Relaxed surfaces of TaNb6In (Pm-3)

Miller indices refer to the conventional cell with roughly a = 5.3 Å. A slab's termination, or an adsorbate's site, needn't be the most stable one. Unless it was free, the lattice is the bulk crystal's, which may come from another functional.

A (100) slab (3 In, 18 Nb and 3 Ta atoms), relaxed in r2SCAN with the first 8 atoms held:
24
Lattice="5.2891 0 0 0 5.2891 0 0 0 29.4074" pbc="T T F"
Nb 1.285 0 12.739
Nb 4.004 0 12.739
In 2.645 2.645 12.739
Nb 0 2.645 14.099
Ta 0 0 15.384
Nb 2.645 1.285 15.384
Nb 2.645 4.004 15.384
Nb 0 2.645 16.668
In 2.645 2.645 7.335
Nb 1.328 0 7.691
Nb 3.961 0 7.691
Nb 0 2.645 8.716
Nb 2.645 1.301 10.085
Nb 2.645 3.988 10.085
Ta 0 0 10.151
Nb 0 2.645 11.409
In 2.645 2.645 17.984
Nb 1.285 0 18.06
Nb 4.004 0 18.06
Nb 0 2.645 19.4
Nb 2.645 1.336 20.59
Nb 2.645 3.953 20.59
Ta 0 0 20.797
Nb 0 2.645 21.84

A (210) slab (10 In, 60 Nb and 10 Ta atoms), relaxed in r2SCAN:
80
Lattice="10.5782 0 0 0 11.8267 0 0 0 26.7267" pbc="T T F"
Ta 0 0.115 7.656
Nb 5.289 4.89 8.327
Nb 0 4.967 8.301
In 2.624 3.496 8.425
In 7.954 3.496 8.425
Nb 2.422 0.408 8.616
Nb 8.156 0.408 8.616
Nb 2.638 6.521 8.714
Nb 7.94 6.521 8.714
Nb 3.892 9.426 8.787
Nb 6.686 9.426 8.787
Nb 1.334 9.497 8.794
Nb 9.244 9.497 8.794
Nb 0 2.409 9.283
Nb 5.289 2.465 9.316
Ta 0 7.147 9.78
Ta 5.289 7.132 9.775
Nb 5.289 0.052 10.213
Nb 0 0.047 10.489
Nb 1.287 4.721 10.935
Nb 3.984 4.729 10.946
Nb 6.595 4.729 10.946
Nb 9.291 4.721 10.935
Nb 2.608 1.803 10.954
Nb 7.97 1.803 10.954
Nb 2.648 7.706 10.993
Nb 7.93 7.706 10.993
In 2.639 10.678 11.081
In 7.94 10.678 11.081
Nb 5.289 9.452 11.553
Nb 0 9.4 11.66
Ta 5.289 2.358 12.115
Ta 0 2.39 12.222
Nb 0 7.137 12.797
Nb 5.289 7.115 12.769
Nb 2.641 2.965 13.295
Nb 7.938 2.965 13.295
Nb 4.018 11.823 13.334
Nb 6.56 11.823 13.334
Nb 1.271 0.003 13.393
Nb 9.307 0.003 13.393
In 2.645 5.913 13.363
In 7.934 5.913 13.363
Nb 2.649 8.862 13.431
Nb 7.93 8.862 13.431
Nb 5.289 4.69 13.929
Nb 0 4.711 13.958
Ta 5.289 9.437 14.504
Ta 0 9.469 14.611
Nb 5.289 2.427 15.067
Nb 0 2.375 15.173
In 2.65 1.149 15.645
In 7.928 1.149 15.645
Nb 2.641 4.121 15.733
Nb 7.937 4.121 15.733
Nb 1.306 7.098 15.781
Nb 4.002 7.105 15.792
Nb 6.576 7.105 15.792
Nb 9.273 7.098 15.781
Nb 2.681 10.023 15.773
Nb 7.897 10.023 15.773
Nb 5.289 11.779 16.238
Nb 0 11.775 16.514
Ta 5.289 4.68 16.947
Ta 0 4.694 16.951
Nb 0 9.361 17.411
Nb 5.289 9.418 17.443
Nb 3.955 2.33 17.932
Nb 6.623 2.33 17.932
Nb 1.397 2.401 17.94
Nb 9.181 2.401 17.94
Nb 2.651 5.306 18.013
Nb 7.927 5.306 18.013
Nb 2.867 11.419 18.111
Nb 7.711 11.419 18.111
In 2.665 8.331 18.302
In 7.913 8.331 18.302
Nb 0 6.937 18.4
Nb 5.289 6.86 18.426
Ta 5.289 11.711 19.071

A (201) slab (10 In, 60 Nb and 10 Ta atoms), relaxed in r2SCAN:
80
Lattice="5.2891 0 0 0 23.6535 0 0 0 26.7267" pbc="T T F"
In 2.645 1.135 7.476
Nb 2.645 8.442 8.191
Nb 2.645 20.255 8.195
Ta 0 9.544 8.648
Ta 0 21.426 8.639
Nb 0 0.721 8.724
Nb 0 6.928 8.727
Nb 0 12.498 8.731
Nb 0 18.761 8.731
Nb 1.329 3.409 8.847
Nb 3.96 3.409 8.847
Nb 1.286 15.213 8.882
Nb 4.003 15.213 8.882
Nb 2.645 10.553 9.301
Nb 2.645 22.415 9.297
In 2.645 5.925 9.686
In 2.645 17.742 9.664
Nb 2.645 12.985 10.255
Nb 2.645 1.135 10.444
Nb 0 5.365 10.922
Nb 0 11.228 10.925
Nb 0 17.19 10.917
Nb 1.304 8.251 11.009
Nb 3.985 8.251 11.009
Nb 1.297 20.072 10.988
Nb 3.992 20.072 10.988
Nb 0 23.034 10.964
Ta 0 2.343 11.088
Ta 0 14.153 11.089
Nb 2.645 15.384 11.537
Nb 2.645 3.556 11.566
In 2.645 10.635 12.215
In 2.645 22.414 12.238
Nb 2.645 5.987 12.728
Nb 2.645 17.817 12.717
Nb 0 4.21 13.333
Nb 0 16.043 13.321
Nb 1.294 1.169 13.363
Nb 3.995 1.169 13.363
Ta 0 7.096 13.363
Nb 0 9.982 13.394
Nb 1.294 13.024 13.364
Nb 3.995 13.024 13.364
Ta 0 18.923 13.363
Nb 0 21.803 13.405
Nb 2.645 8.205 13.999
Nb 2.645 20.028 14.009
In 2.645 3.557 14.512
In 2.645 15.431 14.489
Nb 2.645 10.636 15.161
Nb 2.645 22.461 15.19
Ta 0 0.039 15.637
Ta 0 11.849 15.638
Nb 1.304 5.942 15.717
Nb 3.985 5.942 15.717
Nb 1.297 17.773 15.739
Nb 3.992 17.773 15.739
Nb 0 2.964 15.802
Nb 0 8.827 15.805
Nb 0 14.812 15.763
Nb 0 20.656 15.809
Nb 2.645 13.057 16.282
Nb 2.645 1.207 16.472
In 2.645 8.267 17.04
In 2.645 20.104 17.062
Nb 2.645 3.639 17.426
Nb 2.645 15.431 17.43
Nb 1.286 22.632 17.845
Nb 4.003 22.632 17.845
Nb 1.329 10.784 17.879
Nb 3.96 10.784 17.879
Nb 0 1.694 17.995
Nb 0 7.264 18
Nb 0 13.471 18.003
Nb 0 19.085 17.996
Ta 0 4.648 18.079
Ta 0 16.42 18.088
Nb 2.645 5.75 18.536
Nb 2.645 17.59 18.532
In 2.645 13.057 19.251

A (110) slab (3 In, 18 Nb and 3 Ta atoms), relaxed in r2SCAN with the first 8 atoms held:
24
Lattice="5.2891 0 0 0 7.4799 0 0 0 25.2114" pbc="T T F"
Nb 1.285 1.87 11.19
Nb 4.004 1.87 11.19
Nb 0 4.701 12.098
Nb 2.645 6.571 12.151
Ta 0 0 13.06
In 2.645 3.74 13.06
Nb 2.645 0.908 13.968
Nb 0 2.778 14.021
Nb 1.409 5.426 7.704
Nb 3.88 5.426 7.704
Nb 2.645 2.857 8.368
Nb 0 1.083 8.504
In 2.645 0.057 9.28
Ta 0 3.676 9.272
Nb 2.645 4.665 10.291
Nb 0 6.542 10.25
Nb 1.297 5.611 14.915
Nb 3.992 5.611 14.915
Nb 0 0.777 15.801
Nb 2.645 2.839 15.818
Ta 0 3.574 16.745
In 2.645 0.067 16.938
Nb 2.645 4.64 17.467
Nb 0 6.09 17.456

A (111) slab (8 In, 48 Nb and 8 Ta atoms), relaxed in r2SCAN:
64
Lattice="7.4799 0 0 0 12.9556 0 0 0 27.1146" pbc="T T F"
Ta 0.009 -0.001 7.847
Nb 3.042 0.63 8.346
Nb 5.466 2.327 8.417
Nb 2.767 3.48 8.382
Nb 1.609 8.82 8.399
Nb 6.487 10.046 8.41
Nb 6.765 7.101 8.453
In 0.018 4.328 8.802
In 3.724 10.793 8.835
Nb 5.611 0.026 9.716
Nb 0.977 1.6 9.724
Nb 4.622 4.794 9.705
Nb 1.847 6.582 9.71
Nb 4.75 8.076 9.729
Nb 0.901 11.314 9.743
Ta 3.743 2.153 10.612
Ta 7.472 8.643 10.663
Nb 6.528 2.741 11.238
Nb 1.859 4.318 11.195
Nb 6.561 5.916 11.221
Nb 2.808 9.185 11.218
Nb 2.845 12.426 11.246
Nb 5.592 10.76 11.251
In 7.478 0.004 12.041
In 3.742 6.472 12.033
Nb 4.655 0.494 12.789
Nb 1.852 2.203 12.778
Nb 4.719 3.778 12.761
Nb 0.922 6.974 12.771
Nb 5.568 8.675 12.785
Nb 0.988 10.27 12.8
Ta 0.009 4.32 13.545
Ta 3.731 10.795 13.57
Nb 6.565 1.665 14.325
Nb 2.752 4.845 14.315
Nb 5.652 6.44 14.33
Nb 2.818 8.141 14.343
Nb 1.888 12.912 14.336
Nb 6.501 11.337 14.353
In 3.742 2.155 15.073
In 7.477 8.643 15.082
Nb 0.895 2.689 15.868
Nb 5.628 4.355 15.864
Nb 0.932 5.93 15.896
Nb 4.659 9.199 15.893
Nb 1.88 10.797 15.92
Nb 4.691 12.374 15.877
Ta 7.477 0.006 16.503
Ta 3.748 6.472 16.452
Nb 2.763 0.559 17.39
Nb 5.609 2.133 17.398
Nb 2.839 3.8 17.372
Nb 6.47 7.039 17.386
Nb 1.893 8.533 17.405
Nb 6.598 10.321 17.41
In 0.016 4.321 18.28
In 3.722 10.786 18.313
Nb 4.732 5.068 18.704
Nb 2.131 6.295 18.715
Nb 4.455 8.014 18.662
Nb 0.973 11.635 18.732
Nb 5.754 12.788 18.697
Nb 0.698 1.529 18.769
Ta 3.731 2.16 19.268

A (211) slab (5 In, 30 Nb and 5 Ta atoms), relaxed in r2SCAN:
40
Lattice="7.4799 0 0 0 9.161 0 0 0 24.6473" pbc="T T F"
Nb 6.206 6.735 7.697
Nb 1.01 2.516 7.766
In 3.811 1.45 7.859
Ta 3.719 5.951 8.027
Nb 5.742 3.732 8.092
Nb 1.988 8.163 8.11
Nb 6.693 0.813 8.627
Nb 0.819 5.345 8.649
Nb 2.821 3.833 9.58
Nb 4.678 8.379 9.603
Nb 1.887 0.739 10.076
Ta 0.012 3.075 10.236
Nb 5.607 5.327 10.15
In 7.467 7.626 10.226
Nb 4.719 2.254 10.669
Nb 2.824 6.903 10.659
Nb 6.51 0.762 11.74
Nb 0.934 5.329 11.803
Ta 3.74 0 12.324
Nb 1.915 2.253 12.253
In 3.74 4.58 12.324
Nb 5.565 6.908 12.395
Nb 6.546 3.832 12.844
Nb 0.97 8.399 12.907
Nb 4.656 2.258 13.988
Nb 2.761 6.907 13.979
In 0.013 1.535 14.422
Ta 7.468 6.086 14.411
Nb 1.873 3.834 14.497
Nb 5.593 8.422 14.571
Nb 2.802 0.782 15.044
Nb 4.659 5.328 15.068
Nb 6.661 3.816 15.998
Nb 0.787 8.348 16.02
Nb 5.492 0.998 16.537
Ta 3.761 3.21 16.62
Nb 1.738 5.429 16.556
In 3.669 7.711 16.789
Nb 6.47 6.645 16.882
Nb 1.274 2.426 16.95

A (321) slab (8 In, 48 Nb and 8 Ta atoms), relaxed in r2SCAN:
64
Lattice="9.161 0 0 3.0537 11.4257 0 0 0 25.4817" pbc="T T F"
In 1.471 3.313 7.625
Nb 3.611 1.249 7.692
Nb 8.322 9.862 7.803
Nb 1.055 0.423 7.961
Ta 5.977 3.387 8.01
Nb 2.55 6.015 8.009
Nb 8.205 5.03 8.199
Nb 6.824 7.918 8.183
Nb 3.704 8.609 8.875
Nb 5.365 6.017 9.027
Nb 9.961 7.655 9.125
In 10.769 10.651 9.07
Nb 8.449 2.083 9.233
Ta 6.035 10.448 9.249
Nb 5.292 1.008 9.531
Nb 3.814 3.88 9.555
Nb 2.226 1.809 10.234
Nb 9.911 4.666 10.198
Nb 6.922 3.679 10.581
Nb 8.446 9.45 10.581
Ta 3.032 6.522 10.655
In 7.683 6.564 10.676
Nb 5.332 8.339 10.946
Nb 3.833 11.246 10.967
Nb 11.414 9.167 11.628
Nb 6.898 0.625 11.661
In 4.588 2.462 12.034
Nb 6.915 11.036 12.023
Ta 9.159 2.433 12.051
Nb 5.33 5.338 12.059
Nb 2.257 4.261 12.317
Nb 9.947 7.191 12.372
Nb 8.375 5.051 13.11
Nb 6.904 7.981 13.164
Nb 3.831 6.904 13.422
In 4.573 9.78 13.448
Ta 9.163 9.809 13.431
Nb 2.246 1.206 13.459
Nb 8.37 0.191 13.821
Nb 6.908 3.075 13.854
Nb 5.327 0.996 14.514
Nb 3.829 3.902 14.536
Ta 6.129 5.72 14.826
In 10.639 5.678 14.805
Nb 9.876 2.792 14.901
Nb 11.4 8.563 14.901
Nb 6.935 10.433 15.247
Nb 8.411 7.576 15.283
Nb 5.347 8.362 15.926
Nb 3.869 11.234 15.951
Ta 3.126 1.793 16.232
Nb 9.873 10.159 16.249
In 7.553 1.59 16.411
Nb 8.361 4.587 16.356
Nb 3.795 6.225 16.455
Nb 5.457 3.632 16.606
Nb 2.337 4.323 17.299
Nb 10.117 7.212 17.282
Nb 5.052 0.393 17.52
Nb 6.611 6.227 17.473
Ta 3.184 8.854 17.471
Nb 0.839 2.38 17.678
Nb 5.55 10.992 17.789
In 7.69 8.929 17.857

A (312) slab (8 In, 48 Nb and 8 Ta atoms), relaxed in r2SCAN:
64
Lattice="9.161 0 0 -3.0537 11.4257 0 0 0 25.5619" pbc="T T F"
Nb 5.031 9.715 7.721
Nb 1.058 1.525 7.833
In -1.519 8.105 7.811
Ta 2.871 8.096 7.859
Nb 3.754 5.687 7.953
Nb 2.313 10.918 8.009
Nb 0.744 6.127 8.234
Nb -0.659 3.509 8.348
Nb 5.149 2.626 8.894
Nb 6.937 5.396 8.997
In 7.614 0.867 9.138
Ta 3.12 0.801 9.235
Nb 2.265 3.751 9.182
Nb 0.796 9.352 9.308
Nb 5.32 7.52 9.604
Nb -2.349 10.401 9.554
Nb 2.252 6.726 10.299
Nb 3.857 9.595 10.298
Nb 0.777 2.071 10.625
Ta -0.002 4.88 10.722
In 4.552 4.887 10.683
Nb -0.724 7.723 10.668
Nb 5.329 0.249 10.992
Nb 6.837 3.028 11.012
Nb 3.835 2.224 11.707
Nb -0.798 10.77 11.665
Nb 8.338 0.367 12.049
Nb 6.866 6.133 12.049
Ta 6.133 8.982 12.048
In 1.56 9.007 12.12
Nb 2.258 4.31 12.439
Nb 3.882 7.172 12.458
Nb -0.829 3.437 13.104
Nb 0.795 6.299 13.123
In 1.494 1.602 13.442
Ta 6.082 1.628 13.514
Nb 5.349 4.477 13.513
Nb 3.876 10.243 13.513
Nb -0.781 8.385 13.855
Nb 0.798 11.265 13.897
Nb 5.378 7.582 14.55
Nb -2.275 10.361 14.57
Ta 3.056 5.73 14.84
Nb 3.777 2.886 14.894
In -1.498 5.722 14.879
Nb 2.277 8.539 14.937
Nb 8.358 1.015 15.264
Nb 0.802 3.884 15.263
Nb 5.402 0.208 16.008
Nb 6.895 3.089 15.958
Nb 2.258 1.258 16.254
Ta -0.066 9.808 16.327
Nb 0.788 6.859 16.38
In 4.601 9.743 16.424
Nb 5.278 5.213 16.565
Nb -2.095 7.984 16.668
Nb 3.713 7.101 17.214
Nb 2.31 4.482 17.328
Nb -0.7 4.923 17.609
Nb -2.313 11.117 17.553
Ta 0.183 2.514 17.703
Nb 1.995 9.085 17.729
Nb 7.184 0.895 17.841
In 4.572 2.504 17.751

A (221) slab (12 In, 72 Nb and 12 Ta atoms), relaxed in r2SCAN:
96
Lattice="11.8267 0 0 -4.7307 14.1921 0 0 0 25.4782" pbc="T T F"
In 1.162 0.418 7.426
Nb 8.332 5.978 7.749
Nb 5.835 12.988 7.694
Nb 8.293 0.517 8.131
Nb 5.958 7.62 8.17
Nb -0.307 4.588 8.434
Nb -2.775 11.821 8.414
Nb 5.731 4.789 8.461
Nb 3.293 11.834 8.457
Ta -0.078 12 8.546
Ta 2.324 4.792 8.552
Nb 10.55 1.534 8.888
Nb 8.227 8.616 8.884
In 5.893 1.948 9.094
In 3.482 8.989 9.085
Nb 3.468 0.306 9.236
Nb 8.348 3.839 9.179
Nb 1.042 7.291 9.186
Nb 5.968 10.89 9.206
Nb 1.141 2.334 9.712
Nb -1.196 9.448 9.711
Nb -1.684 6.345 9.937
Nb 4.193 6.248 10.046
Nb 1.814 13.356 10.037
Nb -4.083 13.359 10.076
Ta 4.788 13.395 10.244
Ta 7.194 6.309 10.277
Nb 3.512 3.168 10.503
Nb 1.111 10.242 10.487
Nb 8.263 1.772 10.955
In -1.176 3.582 11.04
Nb 1.157 5.38 10.965
Nb 5.871 8.845 10.95
In -3.53 10.63 11.031
Nb -1.221 12.47 10.966
Nb 5.945 3.932 11.377
Nb 3.569 10.999 11.353
Nb 5.291 0.802 11.85
Nb 11.292 0.786 11.824
Ta 0.016 7.889 11.833
Nb 8.947 7.882 11.819
Ta 2.381 0.81 11.862
Nb 2.924 7.885 11.856
Nb 8.254 4.67 12.307
Nb 5.89 11.755 12.271
Nb 5.852 6.938 12.729
Nb -1.121 10.408 12.749
In 1.181 12.22 12.724
Nb 3.499 14.021 12.71
Nb 1.232 3.325 12.768
In 3.55 5.126 12.754
Nb -1.16 5.591 13.207
Nb -3.523 12.676 13.171
Ta 7.08 2.344 13.616
Nb 4.17 2.352 13.629
Nb 1.807 9.461 13.622
Ta 4.715 9.457 13.645
Nb 9.996 2.367 13.654
Nb 7.611 9.464 13.66
Nb 1.162 6.347 14.126
Nb -1.214 13.414 14.101
In 8.261 6.716 14.448
In 5.907 13.764 14.438
Nb 1.198 1.381 14.523
Nb 5.952 4.876 14.513
Nb -1.14 8.501 14.528
Nb 3.573 11.966 14.513
Nb 3.62 7.104 14.991
Nb 1.219 14.178 14.975
Ta -0.057 3.951 15.235
Ta -2.463 11.037 15.201
Nb 2.917 3.99 15.441
Nb 8.814 3.987 15.402
Nb 0.538 11.097 15.432
Nb 6.415 11.001 15.541
Nb 8.321 0.82 15.766
Nb 5.927 7.898 15.767
Nb 5.993 2.848 16.242
Nb -1.237 6.456 16.272
Nb 3.689 10.055 16.293
Nb -3.617 13.507 16.299
In 3.569 1.205 16.384
In 1.248 8.357 16.394
Nb 10.738 1.62 16.59
Nb 8.33 8.73 16.594
Ta 4.809 5.346 16.932
Ta 2.406 12.554 16.926
Nb 1.438 5.512 17.022
Nb -1 12.557 17.018
Nb 5.038 12.758 17.044
Nb 7.506 5.525 17.064
Nb 1.168 2.637 17.347
Nb -1.227 9.726 17.308
Nb -3.602 11.367 17.729
Nb -1.104 4.358 17.784
In 8.3 2.736 18.053
